Relaxed surfaces of W9Sc7C16 (R-3m)

Miller indices refer to the conventional cell with roughly a = 6.3 Å, c = 30.8 Å. A slab's termination, or an adsorbate's site, needn't be the most stable one. Unless it was free, the lattice is the bulk crystal's, which may come from another functional.

A (10-14) slab (32 C, 14 Sc and 18 W atoms), relaxed in RPBE with the first 32 atoms held:
64
Lattice="6.314 0 0 0 12.6844 0 0 0 21.7347" pbc="T T F"
Sc 1.576 1.602 9.741
Sc 4.738 1.602 9.741
C 0 3.258 9.689
W 1.579 4.771 9.74
W 4.736 4.771 9.74
C 0 6.281 9.671
Sc 1.581 7.94 9.74
Sc 4.733 7.94 9.74
C 0 9.606 9.685
C 3.157 9.589 9.725
W 1.579 11.113 9.74
W 4.736 11.113 9.74
C 3.157 3.26 9.81
C 3.157 6.283 9.792
C 0 12.637 9.756
C 3.157 12.62 9.796
C 1.665 4.745 11.925
C 4.649 4.745 11.925
W 3.157 9.555 11.948
C 1.598 11.141 11.934
C 4.716 11.141 11.934
W 0 0 11.978
W 3.157 0 11.978
C 1.598 1.544 12.021
C 4.716 1.544 12.021
W 3.157 3.129 12.007
Sc 0 3.17 11.974
Sc 0 6.342 11.978
W 3.157 6.342 11.978
C 1.665 7.939 12.031
C 4.649 7.939 12.031
Sc 0 9.514 11.981
C 1.437 1.584 7.413
C 4.877 1.584 7.413
C 1.524 8.015 7.412
C 4.79 8.015 7.412
Sc 3.157 3.198 7.493
C 1.46 4.786 7.481
C 4.854 4.786 7.481
Sc 3.157 6.397 7.482
C 1.538 11.065 7.451
C 4.776 11.065 7.451
Sc 3.157 12.668 7.491
W 0 0.003 7.7
W 0 3.158 7.675
W 0 6.403 7.663
W 0 9.527 7.692
W 3.157 9.565 7.703
W 1.574 1.577 14.031
W 4.74 1.577 14.031
W 1.555 7.916 14.034
W 4.759 7.916 14.034
C 0 0.062 14.19
Sc 1.59 4.744 14.23
Sc 4.724 4.744 14.23
C 3.157 6.449 14.249
C 3.157 9.411 14.159
Sc 1.581 11.096 14.222
Sc 4.733 11.096 14.222
C 3.157 0.091 14.272
C 0 3 14.323
C 3.157 3.049 14.261
C 0 6.469 14.308
C 0 9.375 14.32

A (10-14) slab (32 C, 14 Sc and 18 W atoms), relaxed in RPBE with the first 32 atoms held:
64
Lattice="6.314 0 0 0 12.6844 0 0 0 21.7347" pbc="T T F"
C 1.437 1.584 6.163
C 4.877 1.584 6.163
Sc 3.157 3.198 6.243
C 1.46 4.786 6.231
C 4.854 4.786 6.231
Sc 3.157 6.397 6.232
C 1.524 8.015 6.162
C 4.79 8.015 6.162
C 1.538 11.065 6.201
C 4.776 11.065 6.201
Sc 3.157 12.668 6.241
W 0 0.003 6.45
W 0 3.158 6.425
W 0 6.403 6.413
W 0 9.527 6.442
W 3.157 9.565 6.453
C 0 3.258 8.439
C 0 6.281 8.421
C 0 9.606 8.435
Sc 1.576 1.602 8.491
Sc 4.738 1.602 8.491
W 1.579 4.771 8.49
W 4.736 4.771 8.49
C 3.157 6.283 8.542
Sc 1.581 7.94 8.49
Sc 4.733 7.94 8.49
C 3.157 9.589 8.475
W 1.579 11.113 8.49
W 4.736 11.113 8.49
C 0 12.637 8.506
C 3.157 12.62 8.546
C 3.157 3.26 8.56
W 0 12.549 10.646
W 3.157 12.534 10.635
Sc 0 3.218 10.67
W 3.157 3.339 10.674
C 1.605 4.747 10.728
C 4.709 4.747 10.728
W 3.157 6.184 10.654
Sc 0 6.288 10.673
Sc 0 9.541 10.678
W 3.157 9.706 10.655
C 1.554 11.122 10.73
C 4.76 11.122 10.73
C 1.616 1.532 10.766
C 4.698 1.532 10.766
C 1.677 7.943 10.788
C 4.637 7.943 10.788
W 1.586 1.563 12.714
W 4.728 1.563 12.714
W 1.571 7.909 12.738
W 4.743 7.909 12.738
C 0 0.064 12.901
C 3.157 9.42 12.898
C 3.157 0.086 12.991
C 0 2.985 13.041
C 3.157 3.045 12.955
Sc 1.577 4.741 13.01
Sc 4.737 4.741 13.01
C 3.157 6.441 12.991
C 0 6.466 13.033
Sc 1.575 11.082 13.003
Sc 4.739 11.082 13.003
C 0 9.364 13.052

A (10-14) slab with H added as an adsorbate (32 C, 1 H, 14 Sc and 18 W atoms), relaxed in RPBE with the first 32 atoms held:
65
Lattice="6.314 0 0 0 12.6844 0 0 0 21.7347" pbc="T T F"
C 3.157 0.091 6.213
C 0 3 6.161
C 3.157 3.049 6.223
C 3.157 6.449 6.236
C 0 6.469 6.177
C 0 9.375 6.164
C 0 0.062 6.295
Sc 1.59 4.744 6.255
Sc 4.724 4.744 6.255
C 3.157 9.411 6.325
Sc 1.581 11.096 6.263
Sc 4.733 11.096 6.263
W 1.574 1.577 6.454
W 4.74 1.577 6.454
W 1.555 7.916 6.45
W 4.759 7.916 6.45
W 0 0 8.507
W 3.157 0 8.507
C 1.598 1.544 8.464
C 4.716 1.544 8.464
W 3.157 3.129 8.477
Sc 0 3.17 8.511
Sc 0 6.342 8.507
W 3.157 6.342 8.507
C 1.665 7.939 8.454
C 4.649 7.939 8.454
Sc 0 9.514 8.503
W 3.157 9.555 8.537
C 1.665 4.745 8.56
C 4.649 4.745 8.56
C 1.598 11.141 8.55
C 4.716 11.141 8.55
C 3.149 0.019 10.735
Sc 1.62 1.604 10.731
Sc 4.697 1.6 10.695
W 1.735 4.789 10.669
W 4.583 4.789 10.665
Sc 1.617 7.906 10.676
Sc 4.699 7.905 10.676
W 1.722 11.145 10.662
W 4.595 11.151 10.66
C 6.311 12.603 10.737
C 3.155 3.235 10.754
C 6.312 3.291 10.8
C 0.003 6.301 10.817
C 3.158 6.342 10.753
C 3.16 9.538 10.751
C 0.004 9.598 10.794
W 6.27 3.334 12.743
W 0.006 9.518 12.723
W 6.233 12.554 12.727
W 0.009 6.434 12.774
W 3.17 9.545 12.761
Sc 3.167 3.218 13.012
C 1.465 4.809 13.005
C 4.83 4.801 13.013
Sc 3.158 6.424 13.028
C 1.517 8.022 13.029
C 4.784 8.026 13.038
C 1.529 11.062 12.99
C 4.755 11.066 12.994
Sc 3.148 12.678 12.995
C 4.944 1.572 13.069
C 1.449 1.605 13.165
H 1.641 1.58 14.271

A (10-14) slab with H added as an adsorbate (32 C, 1 H, 14 Sc and 18 W atoms), relaxed in RPBE with the first 32 atoms held:
65
Lattice="6.314 0 0 0 12.6844 0 0 0 21.7347" pbc="T T F"
C 1.437 1.584 6.163
C 4.877 1.584 6.163
Sc 3.157 3.198 6.243
C 1.46 4.786 6.231
C 4.854 4.786 6.231
Sc 3.157 6.397 6.232
C 1.524 8.015 6.162
C 4.79 8.015 6.162
C 1.538 11.065 6.201
C 4.776 11.065 6.201
Sc 3.157 12.668 6.241
W 0 0.003 6.45
W 0 3.158 6.425
W 0 6.403 6.413
W 0 9.527 6.442
W 3.157 9.565 6.453
C 0 3.258 8.439
C 0 6.281 8.421
C 0 9.606 8.435
Sc 1.576 1.602 8.491
Sc 4.738 1.602 8.491
W 1.579 4.771 8.49
W 4.736 4.771 8.49
C 3.157 6.283 8.542
Sc 1.581 7.94 8.49
Sc 4.733 7.94 8.49
C 3.157 9.589 8.475
W 1.579 11.113 8.49
W 4.736 11.113 8.49
C 0 12.637 8.506
C 3.157 12.62 8.546
C 3.157 3.26 8.56
W 3.156 9.716 10.636
W 3.155 12.537 10.636
W 0.004 12.565 10.648
Sc 0 3.219 10.669
W 3.157 3.337 10.668
C 1.602 4.743 10.722
C 4.712 4.743 10.722
W 3.157 6.176 10.651
Sc 0 6.284 10.666
Sc -0.001 9.547 10.697
C 1.549 11.123 10.727
C 4.764 11.126 10.726
C 1.614 1.537 10.76
C 4.7 1.536 10.76
C 1.679 7.945 10.781
C 4.635 7.945 10.781
W 1.587 1.571 12.712
W 4.726 1.57 12.711
W 1.628 7.857 12.718
W 4.685 7.857 12.718
C 0.001 0.069 12.902
C 3.157 9.401 12.913
C 3.157 0.087 12.993
C 0 2.989 13.043
C 3.157 3.04 12.968
Sc 1.573 4.718 13.006
Sc 4.741 4.718 13.006
C 3.157 6.424 13
C 0 6.481 13.048
Sc 1.594 11.118 12.979
Sc 4.72 11.118 12.977
C 0 9.374 13.166
H 6.312 9.621 14.263

A (10-14) slab (32 C, 14 Sc and 18 W atoms), relaxed in RPBE with the first 32 atoms held:
64
Lattice="6.314 0 0 0 12.6844 0 0 0 21.7347" pbc="T T F"
C 3.157 0.091 6.213
C 0 3 6.161
C 3.157 3.049 6.223
C 3.157 6.449 6.236
C 0 6.469 6.177
C 0 9.375 6.164
C 0 0.062 6.295
Sc 1.59 4.744 6.255
Sc 4.724 4.744 6.255
C 3.157 9.411 6.325
Sc 1.581 11.096 6.263
Sc 4.733 11.096 6.263
W 1.574 1.577 6.454
W 4.74 1.577 6.454
W 1.555 7.916 6.45
W 4.759 7.916 6.45
W 0 0 8.507
W 3.157 0 8.507
C 1.598 1.544 8.464
C 4.716 1.544 8.464
W 3.157 3.129 8.477
Sc 0 3.17 8.511
Sc 0 6.342 8.507
W 3.157 6.342 8.507
C 1.665 7.939 8.454
C 4.649 7.939 8.454
Sc 0 9.514 8.503
W 3.157 9.555 8.537
C 1.665 4.745 8.56
C 4.649 4.745 8.56
C 1.598 11.141 8.55
C 4.716 11.141 8.55
C 3.157 0.007 10.738
Sc 1.626 1.599 10.688
Sc 4.688 1.599 10.688
W 1.723 4.781 10.678
W 4.591 4.781 10.678
Sc 1.612 7.904 10.687
Sc 4.702 7.904 10.687
W 1.717 11.146 10.669
W 4.597 11.146 10.669
C 3.157 3.24 10.756
C 0 3.266 10.804
C 0 6.283 10.819
C 3.157 6.328 10.757
C 3.157 9.533 10.756
C 0 9.611 10.801
C 0 12.62 10.751
W 0 9.562 12.734
W 0 0.039 12.753
W 0 3.197 12.758
W 0 6.366 12.777
W 3.157 9.526 12.764
Sc 3.157 3.194 13.03
C 1.466 4.793 13
C 4.848 4.793 13
Sc 3.157 6.41 13.035
C 1.529 8.029 13.041
C 4.784 8.029 13.041
C 1.539 11.069 12.986
C 4.775 11.069 12.986
Sc 3.157 12.676 13.02
C 1.432 1.585 13.053
C 4.882 1.585 13.053
